Relaxed structures from a DFT study of Cl on S's site in free-standing monolayer WS2 (2H) under 2% biaxial tension

They can include metastable forms and reference structures, such as a clean host or a free molecule. Learned potentials proposed many of the starting structures, and made any amorphous part.

A slab (ClS71W36, charge +2, net moment 1 μB), relaxed in r2SCAN+rVV10:
108
Lattice="19.4003 0 0 -9.7001 16.8011 0 0 0 19" pbc="T T F"
S 3.229 1.882 7.924
S 6.464 1.87 7.917
S 9.699 1.869 7.912
S 12.935 1.87 7.912
S 16.172 1.883 7.918
S -1.628 4.655 7.92
S 1.629 4.654 7.922
S 4.852 4.667 7.92
S 8.083 4.668 7.914
S 11.316 4.668 7.912
S 14.547 4.668 7.917
S -3.236 7.463 7.913
S 0 7.453 7.916
S 3.236 7.462 7.915
S 6.469 7.465 7.914
S 9.7 7.466 7.913
S 12.931 7.466 7.913
S -4.853 10.266 7.913
S -1.618 10.263 7.912
S 1.618 10.262 7.911
S 4.853 10.265 7.911
S 8.085 10.265 7.913
S 11.315 10.265 7.914
S -6.471 13.067 7.917
S -3.239 13.069 7.914
S -0.001 13.067 7.911
S 3.238 13.068 7.91
S 6.473 13.067 7.913
S 9.701 13.064 7.919
S -8.099 15.863 7.923
S -4.862 15.874 7.92
S -1.621 15.87 7.913
S 1.619 15.87 7.91
S 4.862 15.874 7.914
S 8.102 15.863 7.92
S 0 1.866 7.983
W 0 11.198 9.45
W 3.235 11.199 9.45
W 1.619 14.002 9.448
W 3.22 0.007 9.464
W 6.464 0.003 9.456
W 9.7 0.001 9.451
W 12.937 0.003 9.45
W 16.18 0.007 9.457
W 1.645 2.816 9.474
W 4.855 2.803 9.466
W 8.084 2.802 9.455
W 11.316 2.802 9.452
W 14.545 2.803 9.46
W 17.756 2.816 9.472
W 0 5.585 9.46
W 3.239 5.602 9.464
W 6.47 5.602 9.458
W 9.7 5.6 9.454
W 12.929 5.602 9.455
W 16.16 5.603 9.462
W -1.619 8.395 9.453
W 1.618 8.396 9.453
W 4.853 8.399 9.453
W 8.084 8.399 9.454
W 11.315 8.399 9.454
W 14.547 8.399 9.453
W -3.236 11.199 9.452
W 6.469 11.198 9.452
W 9.7 11.195 9.457
W 12.931 11.198 9.455
W -4.855 14.001 9.456
W -1.619 14.001 9.451
W 4.855 14.001 9.45
W 8.084 13.994 9.462
W 11.316 13.994 9.465
W 9.7 16.769 9.474
S 3.248 1.869 11.011
S 6.474 1.866 11
S 9.701 1.867 10.993
S 12.927 1.866 10.995
S 16.151 1.868 11.006
S -1.627 4.679 11.007
S 1.625 4.679 11.009
S 4.859 4.672 11.005
S 8.086 4.667 10.997
S 11.314 4.667 10.995
S 14.541 4.671 11
S -3.237 7.472 10.996
S 0 7.461 10.993
S 3.237 7.473 10.997
S 6.469 7.469 10.996
S 9.7 7.466 10.995
S 12.931 7.467 10.995
S -4.851 10.265 10.993
S -1.616 10.265 10.99
S 1.617 10.266 10.99
S 4.851 10.267 10.991
S 8.082 10.264 10.995
S 11.316 10.263 10.996
S -6.464 13.061 10.999
S -3.235 13.067 10.992
S 0.001 13.067 10.988
S 3.236 13.068 10.988
S 6.463 13.061 10.995
S 9.699 13.056 11.003
S -8.079 15.853 11.01
S -4.855 15.87 10.997
S -1.617 15.868 10.992
S 1.619 15.868 10.989
S 4.856 15.87 10.99
S 8.077 15.853 11.006
Cl -0.002 1.867 11.09

A slab (ClS71W36, charge +1), relaxed in r2SCAN+rVV10:
108
Lattice="19.4003 0 0 -9.7001 16.8011 0 0 0 19" pbc="T T F"
S 3.23 1.883 7.923
S 6.466 1.871 7.915
S 9.701 1.869 7.912
S 12.936 1.87 7.916
S 16.171 1.883 7.925
S -1.629 4.656 7.924
S 1.629 4.656 7.924
S 4.854 4.669 7.921
S 8.085 4.669 7.913
S 11.317 4.668 7.914
S 14.547 4.668 7.921
S -3.236 7.464 7.915
S 0.001 7.455 7.918
S 3.237 7.464 7.916
S 6.469 7.466 7.914
S 9.7 7.466 7.913
S 12.931 7.466 7.913
S -4.852 10.265 7.911
S -1.617 10.263 7.909
S 1.619 10.263 7.91
S 4.853 10.266 7.912
S 8.085 10.265 7.914
S 11.315 10.265 7.913
S -6.471 13.066 7.914
S -3.237 13.068 7.909
S 0.001 13.067 7.908
S 3.238 13.069 7.911
S 6.471 13.067 7.916
S 9.7 13.063 7.921
S -8.1 15.863 7.923
S -4.861 15.874 7.917
S -1.619 15.87 7.909
S 1.621 15.87 7.91
S 4.861 15.873 7.919
S 8.1 15.863 7.925
S 0 1.866 7.985
W 0 11.199 9.45
W -1.618 14.001 9.449
W 3.222 0.007 9.463
W 6.466 0.002 9.454
W 9.7 0.001 9.452
W 12.936 0.002 9.456
W 16.179 0.007 9.465
W 1.645 2.817 9.476
W 4.857 2.803 9.466
W 8.085 2.802 9.456
W 11.316 2.802 9.456
W 14.544 2.803 9.467
W 17.755 2.817 9.477
W 0 5.587 9.464
W 3.24 5.604 9.466
W 6.471 5.602 9.459
W 9.701 5.601 9.456
W 12.929 5.602 9.46
W 16.161 5.604 9.467
W -1.618 8.398 9.455
W 1.619 8.398 9.455
W 4.854 8.4 9.456
W 8.085 8.399 9.456
W 11.316 8.399 9.456
W 14.548 8.4 9.455
W -3.234 11.2 9.451
W 3.235 11.2 9.452
W 6.469 11.198 9.456
W 9.7 11.195 9.459
W 12.932 11.198 9.455
W -4.853 14 9.454
W 1.619 14.001 9.45
W 4.854 14 9.456
W 8.084 13.993 9.467
W 11.318 13.993 9.466
W 9.701 16.768 9.477
S 3.25 1.869 11.011
S 6.475 1.865 11.001
S 9.7 1.865 10.997
S 12.925 1.866 11.002
S 16.151 1.868 11.013
S -1.626 4.68 11.012
S 1.627 4.68 11.012
S 4.861 4.672 11.007
S 8.087 4.667 11
S 11.314 4.667 11.001
S 14.541 4.673 11.007
S -3.237 7.475 11.001
S 0 7.464 10.997
S 3.237 7.475 11.001
S 6.47 7.469 11
S 9.701 7.467 10.999
S 12.931 7.47 11
S -4.849 10.268 10.996
S -1.616 10.268 10.993
S 1.616 10.267 10.994
S 4.85 10.267 10.997
S 8.083 10.263 11.001
S 11.318 10.264 11
S -6.461 13.06 11
S -3.233 13.067 10.993
S 0 13.067 10.991
S 3.233 13.067 10.995
S 6.462 13.06 11.002
S 9.701 13.055 11.007
S -8.076 15.852 11.011
S -4.853 15.869 10.996
S -1.617 15.867 10.993
S 1.617 15.867 10.994
S 4.853 15.869 10.999
S 8.078 15.852 11.013
Cl 0 1.867 11.092

A slab (ClS71W36, net moment 1 μB), relaxed in r2SCAN+rVV10:
108
Lattice="19.4003 0 0 -9.7001 16.8011 0 0 0 19" pbc="T T F"
S 3.279 1.845 7.813
S 6.484 1.861 7.842
S 1.62 4.715 7.814
S 4.861 4.673 7.838
S 8.093 4.668 7.848
S 3.237 7.484 7.842
S 6.473 7.474 7.848
S 9.706 1.864 7.854
S 12.936 1.867 7.865
S 16.175 1.878 7.89
S -1.631 4.641 7.89
S 11.322 4.668 7.861
S 14.552 4.667 7.877
S -3.235 7.459 7.875
S -0.008 7.463 7.864
S 9.705 7.47 7.858
S 12.936 7.467 7.868
S -4.852 10.266 7.87
S -1.621 10.264 7.865
S 1.614 10.27 7.856
S 4.851 10.273 7.854
S 8.087 10.271 7.861
S 11.318 10.269 7.868
S -6.474 13.07 7.875
S -3.237 13.064 7.865
S -0.002 13.066 7.859
S 3.234 13.07 7.858
S 6.468 13.069 7.865
S 9.701 13.069 7.877
S -8.113 15.868 7.89
S -4.857 15.862 7.864
S -1.615 15.863 7.855
S 1.62 15.866 7.858
S 4.859 15.872 7.87
S 8.097 15.869 7.89
S -0.002 1.866 7.958
W 1.707 2.849 9.3
W 3.228 0.003 9.404
W 6.47 0 9.394
W 12.931 -0.001 9.405
W 16.168 0 9.425
W 4.866 2.796 9.375
W 8.088 2.8 9.391
W 11.315 2.8 9.401
W 14.538 2.799 9.42
W -0.001 5.593 9.405
W 3.239 5.615 9.375
W 6.473 5.604 9.384
W 9.701 5.601 9.398
W 12.931 5.601 9.411
W 16.163 5.598 9.427
W -1.616 8.401 9.409
W 1.619 8.402 9.394
W 4.853 8.404 9.391
W 8.085 8.401 9.397
W 11.317 8.4 9.407
W 14.549 8.399 9.412
W -6.468 11.2 9.412
W -3.233 11.2 9.409
W -0.001 11.2 9.402
W 3.233 11.201 9.397
W 6.466 11.198 9.401
W 9.699 11.198 9.411
W -4.849 14 9.409
W -1.617 14 9.401
W 1.616 14 9.4
W 4.848 13.999 9.405
W 8.077 13.99 9.42
W 11.314 13.999 9.426
W 0 16.799 9.397
W 17.751 2.803 9.46
W 9.686 16.771 9.46
S 3.23 1.888 10.914
S 6.47 1.87 10.931
S 9.696 1.865 10.938
S 1.634 4.651 10.913
S 4.853 4.668 10.915
S 8.081 4.667 10.933
S 11.309 4.665 10.945
S 0.008 7.464 10.941
S 3.238 7.467 10.931
S 6.466 7.464 10.933
S 9.697 7.465 10.942
S -1.613 10.269 10.949
S 1.618 10.265 10.939
S 4.847 10.264 10.938
S 8.079 10.261 10.945
S -3.23 13.069 10.949
S 0 13.067 10.942
S 3.229 13.064 10.942
S -4.848 15.875 10.941
S -1.617 15.869 10.939
S 1.612 15.865 10.942
S 12.917 1.862 10.951
S 16.123 1.862 10.975
S -1.616 4.684 10.971
S 14.538 4.669 10.962
S -3.233 7.474 10.957
S 12.93 7.468 10.952
S -4.849 10.267 10.952
S 11.316 10.263 10.952
S -6.461 13.064 10.956
S 6.455 13.055 10.95
S 9.696 13.056 10.961
S 8.058 15.832 10.975
S -8.067 15.86 10.97
S 4.841 15.862 10.952
Cl -0.171 1.768 11.187

A slab (ClS71W36, net moment 1 μB), relaxed in r2SCAN+rVV10:
108
Lattice="19.4003 0 0 -9.7001 16.8011 0 0 0 19" pbc="T T F"
S 3.234 1.881 7.925
S 6.467 1.869 7.92
S 9.7 1.868 7.916
S 12.933 1.87 7.92
S 16.163 1.876 7.923
S -1.629 4.664 7.924
S 1.63 4.66 7.925
S 4.855 4.668 7.926
S 8.084 4.669 7.918
S 11.315 4.668 7.917
S 14.547 4.671 7.922
S -3.236 7.467 7.918
S 0.001 7.458 7.922
S 3.236 7.465 7.92
S 6.469 7.466 7.918
S 9.7 7.467 7.917
S 12.931 7.468 7.918
S -4.85 10.267 7.915
S -1.617 10.266 7.914
S 1.617 10.264 7.914
S 4.852 10.265 7.916
S 8.085 10.265 7.917
S 11.317 10.265 7.918
S -6.468 13.065 7.919
S -3.235 13.068 7.915
S 0 13.067 7.913
S 3.234 13.067 7.914
S 6.47 13.065 7.92
S 9.703 13.062 7.924
S -8.093 15.858 7.925
S -4.858 15.872 7.923
S -1.619 15.869 7.915
S 1.617 15.868 7.914
S 4.857 15.871 7.92
S 8.091 15.859 7.924
S 0.002 1.867 7.995
W 3.226 0.008 9.466
W 6.468 0 9.458
W 9.699 0 9.455
W 16.173 0.002 9.463
W 1.66 2.825 9.478
W 4.857 2.802 9.469
W 8.086 2.803 9.458
W 11.313 2.802 9.457
W 14.545 2.805 9.465
W 17.742 2.824 9.466
W 0.005 5.59 9.464
W 3.239 5.604 9.469
W 6.472 5.603 9.461
W 9.7 5.601 9.458
W 12.93 5.603 9.46
W 16.161 5.607 9.465
W -4.852 8.403 9.457
W -1.618 8.4 9.457
W 1.617 8.401 9.457
W 4.854 8.4 9.458
W 8.084 8.399 9.458
W 11.316 8.4 9.458
W -6.465 11.197 9.458
W -3.233 11.201 9.455
W 0 11.2 9.453
W 3.233 11.199 9.455
W 6.468 11.196 9.457
W 9.701 11.195 9.461
W -8.079 13.991 9.467
W -4.851 13.999 9.458
W -1.617 14.001 9.453
W 1.617 14 9.453
W 4.849 14.001 9.456
W 8.086 13.994 9.467
W 3.233 16.799 9.456
W 9.701 16.752 9.469
S 3.253 1.867 11.014
S 6.476 1.864 11.001
S 9.701 1.865 10.997
S 12.925 1.866 10.997
S 16.148 1.868 11.005
S -1.626 4.681 11.005
S 1.627 4.684 11.014
S 4.861 4.672 11.006
S 8.087 4.668 11
S 11.314 4.667 10.999
S 14.542 4.674 11.003
S -3.237 7.475 11
S 0 7.466 10.996
S 3.236 7.476 11
S 6.469 7.469 11
S 9.701 7.467 10.999
S 12.932 7.47 10.999
S -4.848 10.268 10.997
S -1.616 10.269 10.994
S 1.616 10.268 10.995
S 4.85 10.267 10.996
S 8.083 10.264 11
S 11.319 10.263 10.999
S -6.461 13.06 11.001
S -3.232 13.067 10.995
S 0 13.067 10.993
S 3.232 13.067 10.994
S 6.462 13.06 10.998
S 9.703 13.056 11.005
S 8.075 15.85 11.008
S -8.075 15.852 11.008
S -4.85 15.868 10.997
S -1.616 15.866 10.995
S 1.615 15.866 10.994
S 4.851 15.867 10.996
Cl 0.009 1.869 11.087

A slab (ClS71W36, net moment 1 μB), relaxed in HSE06:
108
Lattice="19.3326 0 0 -9.6663 16.7425 0 0 0 19" pbc="T T F"
S 3.223 1.875 7.935
S 6.445 1.862 7.93
S 9.665 1.862 7.926
S 12.887 1.864 7.93
S 16.105 1.869 7.935
S 1.624 4.644 7.935
S -1.623 4.651 7.935
S 4.837 4.652 7.936
S 8.056 4.653 7.928
S 11.276 4.652 7.927
S 14.496 4.656 7.932
S -3.225 7.443 7.928
S 0.001 7.434 7.932
S 3.224 7.44 7.93
S 6.446 7.44 7.927
S 9.667 7.441 7.927
S 12.887 7.443 7.928
S -4.832 10.232 7.925
S -1.611 10.231 7.924
S 1.612 10.23 7.924
S 4.835 10.23 7.926
S 8.056 10.229 7.927
S 11.278 10.229 7.928
S -6.444 13.019 7.928
S -3.223 13.022 7.925
S 0 13.022 7.923
S 3.222 13.022 7.924
S 6.447 13.019 7.931
S 9.67 13.016 7.934
S -8.063 15.802 7.936
S -4.84 15.817 7.933
S -1.613 15.814 7.924
S 1.611 15.812 7.925
S 4.839 15.815 7.931
S 8.062 15.803 7.935
S 0.002 1.86 8.002
W 3.216 0.009 9.471
W 6.446 0 9.463
W 9.665 0 9.46
W 16.115 0 9.469
W 1.654 2.815 9.483
W 4.841 2.791 9.474
W 8.057 2.793 9.463
W 11.273 2.792 9.462
W 14.493 2.797 9.47
W 17.68 2.817 9.472
W -3.229 5.591 9.47
W 0.006 5.573 9.47
W 3.227 5.585 9.473
W 6.449 5.583 9.466
W 9.666 5.582 9.463
W 12.884 5.583 9.465
W -4.835 8.375 9.463
W -1.613 8.372 9.462
W 1.611 8.373 9.462
W 4.837 8.371 9.463
W 8.056 8.37 9.463
W 11.276 8.371 9.463
W -6.442 11.158 9.463
W -3.222 11.162 9.46
W 0.001 11.162 9.459
W 3.222 11.161 9.46
W 6.445 11.157 9.463
W 9.667 11.156 9.466
W -8.049 13.942 9.472
W -4.833 13.949 9.463
W 8.058 13.944 9.472
W -1.611 13.952 9.459
W 1.61 13.951 9.459
W 4.83 13.952 9.462
W 3.221 16.74 9.462
W 9.669 16.692 9.476
S 3.243 1.86 11.015
S 6.454 1.857 11.002
S 9.666 1.859 10.998
S 12.879 1.86 10.998
S 16.09 1.861 11.006
S -1.621 4.669 11.006
S 1.622 4.67 11.015
S 4.844 4.656 11.006
S 8.058 4.652 11.001
S 11.274 4.651 11
S 14.492 4.659 11.004
S 0.001 7.442 10.997
S 6.447 7.443 11.001
S 9.667 7.441 11
S 12.887 7.444 10.999
S -3.226 7.451 11.001
S 3.224 7.451 11.001
S -4.83 10.233 10.998
S -1.61 10.234 10.995
S 1.611 10.233 10.996
S 4.833 10.231 10.997
S 8.054 10.228 11
S 11.279 10.228 11
S -6.437 13.014 11.002
S -3.22 13.021 10.996
S 0 13.022 10.994
S 3.22 13.021 10.995
S 6.439 13.014 10.998
S 9.67 13.01 11.005
S -8.044 15.794 11.009
S -4.832 15.812 10.997
S -1.61 15.811 10.996
S 1.609 15.81 10.995
S 4.832 15.811 10.997
S 8.045 15.793 11.008
Cl 0.008 1.862 11.077

A slab (ClS71W36, net moment 1 μB), relaxed in HSE06:
108
Lattice="19.3326 0 0 -9.6663 16.7425 0 0 0 19" pbc="T T F"
S 3.272 1.832 7.806
S 6.463 1.853 7.838
S 9.673 1.858 7.85
S 1.612 4.707 7.806
S 4.845 4.657 7.832
S 8.065 4.652 7.844
S 6.45 7.449 7.844
S 3.226 7.461 7.837
S 4.835 10.238 7.85
S 12.891 1.86 7.862
S 16.122 1.873 7.892
S -1.626 4.622 7.893
S 11.283 4.652 7.857
S 14.503 4.651 7.875
S -3.223 7.434 7.874
S -0.01 7.438 7.863
S 9.672 7.444 7.855
S 12.891 7.441 7.866
S -4.835 10.231 7.869
S -1.615 10.229 7.863
S 1.607 10.235 7.853
S 8.06 10.236 7.858
S 11.279 10.234 7.866
S -6.451 13.024 7.874
S -3.226 13.019 7.863
S -0.002 13.021 7.857
S 3.223 13.025 7.855
S 6.446 13.024 7.862
S 9.668 13.024 7.876
S -8.088 15.813 7.893
S -4.84 15.805 7.863
S -1.61 15.807 7.853
S 1.614 15.811 7.855
S 4.842 15.817 7.868
S 8.072 15.816 7.893
S -0.003 1.858 7.956
W 1.705 2.844 9.284
W 3.217 0 9.4
W 6.448 0.001 9.387
W 9.667 -0.002 9.389
W 12.886 -0.001 9.398
W 16.11 -0.001 9.421
W 4.852 2.787 9.364
W 8.061 2.79 9.382
W 11.275 2.79 9.393
W 14.487 2.79 9.413
W -0.003 5.576 9.4
W 3.228 5.599 9.364
W 6.451 5.584 9.374
W 9.668 5.581 9.389
W 12.886 5.582 9.404
W 16.107 5.58 9.422
W -4.835 8.371 9.406
W -1.612 8.373 9.404
W 1.614 8.373 9.387
W 4.836 8.376 9.382
W 8.057 8.372 9.389
W 11.278 8.371 9.4
W -6.445 11.161 9.406
W -3.222 11.162 9.403
W -0.001 11.161 9.395
W 3.221 11.163 9.389
W 6.443 11.16 9.393
W 9.666 11.159 9.404
W 8.049 13.941 9.413
W 11.275 13.949 9.422
W -4.832 13.951 9.404
W -1.611 13.951 9.395
W 1.61 13.951 9.392
W 4.831 13.95 9.398
W 17.692 2.792 9.462
W 9.653 16.716 9.462
S 3.219 1.884 10.899
S 6.448 1.865 10.918
S 9.662 1.859 10.925
S 12.871 1.856 10.938
S 1.631 4.635 10.899
S 11.27 4.649 10.933
S 4.836 4.653 10.899
S 8.052 4.651 10.919
S -3.223 7.449 10.947
S 0.008 7.441 10.931
S 3.228 7.441 10.918
S 6.443 7.438 10.919
S 9.662 7.439 10.929
S 12.884 7.442 10.941
S -4.832 10.232 10.942
S -1.607 10.234 10.938
S 1.613 10.23 10.928
S 4.831 10.228 10.925
S 8.05 10.225 10.933
S 11.276 10.227 10.941
S -6.438 13.017 10.947
S -3.218 13.024 10.938
S 0.001 13.022 10.931
S 3.218 13.019 10.93
S 6.432 13.009 10.938
S -4.829 15.819 10.931
S -1.611 15.815 10.928
S 1.606 15.81 10.93
S 4.822 15.806 10.941
S 16.062 1.855 10.965
S -1.61 4.671 10.963
S 14.486 4.653 10.951
S 9.662 13.009 10.951
S -8.037 15.803 10.963
S 8.027 15.773 10.965
Cl -0.197 1.746 11.194

A slab (ClS71W36, charge -1), relaxed in r2SCAN+rVV10:
108
Lattice="19.4003 0 0 -9.7001 16.8011 0 0 0 19" pbc="T T F"
S 3.236 1.875 7.928
S 6.465 1.867 7.926
S 9.697 1.866 7.922
S 12.929 1.867 7.926
S 16.158 1.876 7.929
S -1.632 4.665 7.929
S 1.625 4.663 7.929
S 4.852 4.668 7.93
S 8.082 4.667 7.924
S 11.312 4.667 7.924
S 14.542 4.668 7.93
S -3.239 7.465 7.926
S -0.003 7.458 7.927
S 3.233 7.464 7.926
S 6.466 7.465 7.924
S 9.697 7.465 7.923
S 12.928 7.465 7.924
S -4.854 10.265 7.921
S -1.62 10.264 7.92
S 1.614 10.264 7.92
S 4.848 10.264 7.921
S 8.081 10.263 7.924
S 11.313 10.263 7.924
S -6.471 13.063 7.926
S -3.237 13.065 7.92
S -0.003 13.065 7.918
S 3.232 13.065 7.92
S 6.465 13.063 7.926
S 9.697 13.06 7.93
S -8.093 15.855 7.928
S -4.859 15.869 7.927
S -1.62 15.866 7.92
S 1.614 15.866 7.92
S 4.854 15.869 7.927
S 8.088 15.856 7.929
S -0.003 1.865 8.003
W 3.223 0.002 9.466
W 16.171 0.003 9.467
W 1.662 2.824 9.47
W 4.854 2.801 9.469
W 8.084 2.8 9.461
W 11.31 2.8 9.461
W 14.54 2.802 9.47
W 17.732 2.827 9.472
W -0.003 5.59 9.466
W 3.237 5.602 9.469
W 6.468 5.601 9.464
W 9.697 5.599 9.461
W 12.926 5.601 9.463
W 16.157 5.603 9.469
W -1.619 8.4 9.459
W 1.613 8.4 9.46
W 4.851 8.401 9.461
W 8.081 8.398 9.461
W 11.313 8.398 9.461
W 14.543 8.401 9.46
W -3.236 11.198 9.457
W -0.003 11.199 9.456
W 3.23 11.198 9.458
W 6.464 11.194 9.461
W 9.697 11.193 9.463
W 12.931 11.194 9.46
W -4.851 13.998 9.459
W -1.619 13.999 9.456
W 1.614 13.999 9.456
W 4.845 13.999 9.46
W 8.08 13.991 9.47
W 11.315 13.991 9.469
W 9.699 16.743 9.471
W -3.235 16.798 9.459
W -0.003 16.799 9.458
W 3.229 16.797 9.46
S 3.249 1.864 11.008
S 6.473 1.863 10.998
S 9.697 1.863 10.997
S 12.921 1.863 10.999
S 16.144 1.865 11.009
S -1.63 4.683 11.009
S 1.623 4.68 11.007
S 4.857 4.67 11.003
S 8.084 4.665 10.999
S 11.31 4.666 11
S 14.537 4.671 11.004
S -3.239 7.474 10.999
S -0.003 7.465 10.995
S 3.233 7.473 10.999
S 6.466 7.467 10.999
S 9.697 7.465 10.999
S 12.928 7.468 10.999
S -4.852 10.266 10.996
S -1.619 10.267 10.994
S 1.613 10.267 10.995
S 4.846 10.266 10.997
S 8.079 10.262 10.999
S 11.315 10.262 10.999
S -6.463 13.058 10.998
S -3.234 13.065 10.994
S -0.003 13.065 10.993
S 3.228 13.065 10.995
S 6.458 13.058 10.999
S 9.697 13.054 11.004
S -8.076 15.848 11.009
S 8.072 15.849 11.008
S -4.853 15.866 10.995
S -1.618 15.864 10.994
S 1.612 15.864 10.995
S 4.847 15.866 10.996
Cl -0.003 1.865 11.082

A slab (ClS71W36, charge -1, net moment 2 μB), relaxed in r2SCAN+rVV10:
108
Lattice="19.4003 0 0 -9.7001 16.8011 0 0 0 19" pbc="T T F"
S 3.242 1.873 7.924
S 6.469 1.868 7.922
S 9.7 1.866 7.917
S 12.931 1.868 7.921
S 16.158 1.873 7.923
S -1.628 4.669 7.922
S 1.628 4.669 7.924
S 4.854 4.669 7.926
S 8.084 4.668 7.92
S 11.315 4.668 7.919
S 14.545 4.669 7.925
S -3.236 7.467 7.92
S 0 7.462 7.922
S 3.236 7.467 7.922
S 6.468 7.467 7.92
S 9.699 7.467 7.918
S 12.931 7.467 7.918
S -4.851 10.267 7.916
S -1.617 10.267 7.915
S 1.617 10.267 7.916
S 4.85 10.267 7.917
S 8.083 10.265 7.92
S 11.316 10.265 7.919
S -6.468 13.064 7.921
S -3.233 13.067 7.915
S 0 13.067 7.914
S 3.233 13.067 7.916
S 6.467 13.064 7.922
S 9.7 13.061 7.926
S -8.086 15.856 7.924
S -4.854 15.87 7.923
S -1.616 15.867 7.916
S 1.616 15.867 7.916
S 4.854 15.869 7.923
S 8.086 15.856 7.923
S 0.001 1.867 8.004
W 3.229 0.001 9.464
W 9.7 -0.001 9.455
W 16.171 0.002 9.463
W 1.674 2.832 9.466
W 4.857 2.801 9.466
W 8.088 2.801 9.457
W 11.312 2.801 9.457
W 14.543 2.802 9.465
W 17.726 2.832 9.464
W 0 5.595 9.463
W 3.238 5.604 9.466
W 6.471 5.602 9.46
W 9.7 5.601 9.458
W 12.929 5.602 9.459
W 16.161 5.604 9.464
W -1.616 8.403 9.455
W 1.615 8.403 9.456
W 4.853 8.403 9.457
W 8.084 8.399 9.458
W 11.315 8.399 9.457
W 14.546 8.403 9.456
W -3.233 11.2 9.453
W 0 11.201 9.453
W 3.233 11.2 9.455
W 6.465 11.196 9.457
W 9.7 11.195 9.46
W 12.934 11.195 9.456
W -4.846 14 9.456
W -1.616 14 9.453
W 1.616 14 9.453
W 4.846 14 9.457
W 8.082 13.993 9.466
W 11.318 13.993 9.466
W 9.699 16.735 9.465
W -3.231 16.797 9.457
W 3.231 16.798 9.456
S 3.255 1.865 11.007
S 6.477 1.863 10.997
S 9.7 1.864 10.995
S 12.924 1.864 10.996
S 16.146 1.865 11.005
S -1.627 4.684 11.005
S 1.626 4.685 11.006
S 4.859 4.672 11.001
S 8.086 4.667 10.997
S 11.314 4.667 10.996
S 14.54 4.672 10.999
S -3.237 7.476 10.995
S -0.001 7.469 10.993
S 3.235 7.476 10.996
S 6.468 7.469 10.997
S 9.7 7.467 10.997
S 12.931 7.469 10.996
S -4.848 10.267 10.994
S -1.616 10.27 10.992
S 1.615 10.27 10.993
S 4.848 10.268 10.995
S 8.082 10.264 10.997
S 11.318 10.264 10.996
S -6.46 13.059 10.996
S -3.23 13.066 10.992
S 0 13.067 10.991
S 3.23 13.066 10.993
S 6.46 13.06 10.996
S 9.7 13.056 11.001
S -8.074 15.849 11.006
S 8.072 15.85 11.006
S -4.848 15.865 10.994
S -1.614 15.864 10.993
S 1.615 15.865 10.993
S 4.848 15.866 10.994
Cl 0.001 1.867 11.086

A slab (ClS71W36, charge -2, net moment 1 μB), relaxed in r2SCAN+rVV10:
108
Lattice="19.4003 0 0 -9.7001 16.8011 0 0 0 19" pbc="T T F"
S 3.282 1.843 7.802
S 6.485 1.86 7.841
S 1.621 4.719 7.803
S 4.861 4.672 7.836
S 8.092 4.668 7.847
S 3.237 7.485 7.841
S 6.473 7.474 7.847
S 9.705 1.864 7.853
S 12.935 1.866 7.865
S 16.173 1.876 7.89
S -1.63 4.64 7.891
S 11.322 4.668 7.861
S 14.552 4.667 7.877
S -3.235 7.458 7.876
S -0.009 7.462 7.863
S 9.705 7.469 7.858
S 12.936 7.467 7.869
S -4.852 10.266 7.87
S -1.622 10.264 7.866
S 1.612 10.269 7.855
S 4.851 10.272 7.853
S 8.087 10.27 7.861
S 11.318 10.269 7.869
S -6.475 13.07 7.876
S -3.238 13.064 7.866
S -0.003 13.065 7.86
S 3.233 13.068 7.859
S 6.468 13.068 7.865
S 9.702 13.068 7.877
S -8.113 15.869 7.891
S -4.858 15.861 7.863
S -1.616 15.862 7.855
S 1.618 15.866 7.859
S 4.858 15.871 7.871
S 8.095 15.867 7.891
S 0 1.866 7.967
W 1.72 2.858 9.286
W 3.229 0.01 9.397
W 6.469 -0.001 9.388
W 9.698 -0.002 9.392
W 16.166 -0.001 9.421
W 4.863 2.793 9.366
W 8.088 2.801 9.385
W 11.312 2.799 9.396
W 14.538 2.802 9.414
W 0.006 5.59 9.397
W 3.234 5.614 9.366
W 6.473 5.603 9.377
W 9.7 5.6 9.392
W 12.931 5.601 9.406
W 16.162 5.597 9.422
W -4.852 8.4 9.408
W -1.615 8.4 9.404
W 1.618 8.401 9.388
W 4.853 8.403 9.385
W 8.084 8.4 9.392
W 11.317 8.4 9.402
W -6.467 11.199 9.408
W -3.234 11.199 9.405
W -0.002 11.199 9.397
W 3.232 11.199 9.392
W 6.464 11.196 9.396
W 9.7 11.198 9.406
W -4.849 14.001 9.404
W -1.618 14 9.397
W 1.614 13.999 9.395
W 4.846 13.999 9.4
W 8.079 13.989 9.414
W 11.312 13.998 9.422
W 3.23 16.797 9.4
W 17.746 2.802 9.456
W 9.683 16.767 9.456
S 3.227 1.89 10.903
S 6.468 1.871 10.919
S 9.694 1.866 10.928
S 12.916 1.862 10.939
S 1.634 4.648 10.902
S 4.851 4.667 10.9
S 8.079 4.667 10.922
S 11.309 4.665 10.934
S -3.233 7.472 10.947
S 0.008 7.461 10.93
S 3.238 7.465 10.919
S 6.465 7.463 10.922
S 9.696 7.464 10.932
S 12.93 7.467 10.942
S -4.85 10.267 10.943
S -1.614 10.267 10.939
S 1.618 10.263 10.929
S 4.847 10.262 10.928
S 8.078 10.26 10.934
S 11.316 10.263 10.942
S -6.461 13.064 10.947
S -3.231 13.069 10.939
S -0.001 13.066 10.933
S 3.228 13.062 10.932
S 6.454 13.054 10.939
S -4.85 15.877 10.93
S -1.619 15.869 10.929
S 1.61 15.865 10.932
S 4.839 15.861 10.942
S 16.119 1.862 10.965
S -1.613 4.684 10.96
S 14.538 4.669 10.952
S 9.696 13.055 10.952
S 8.056 15.828 10.965
S -8.066 15.862 10.959
Cl -0.185 1.76 11.198
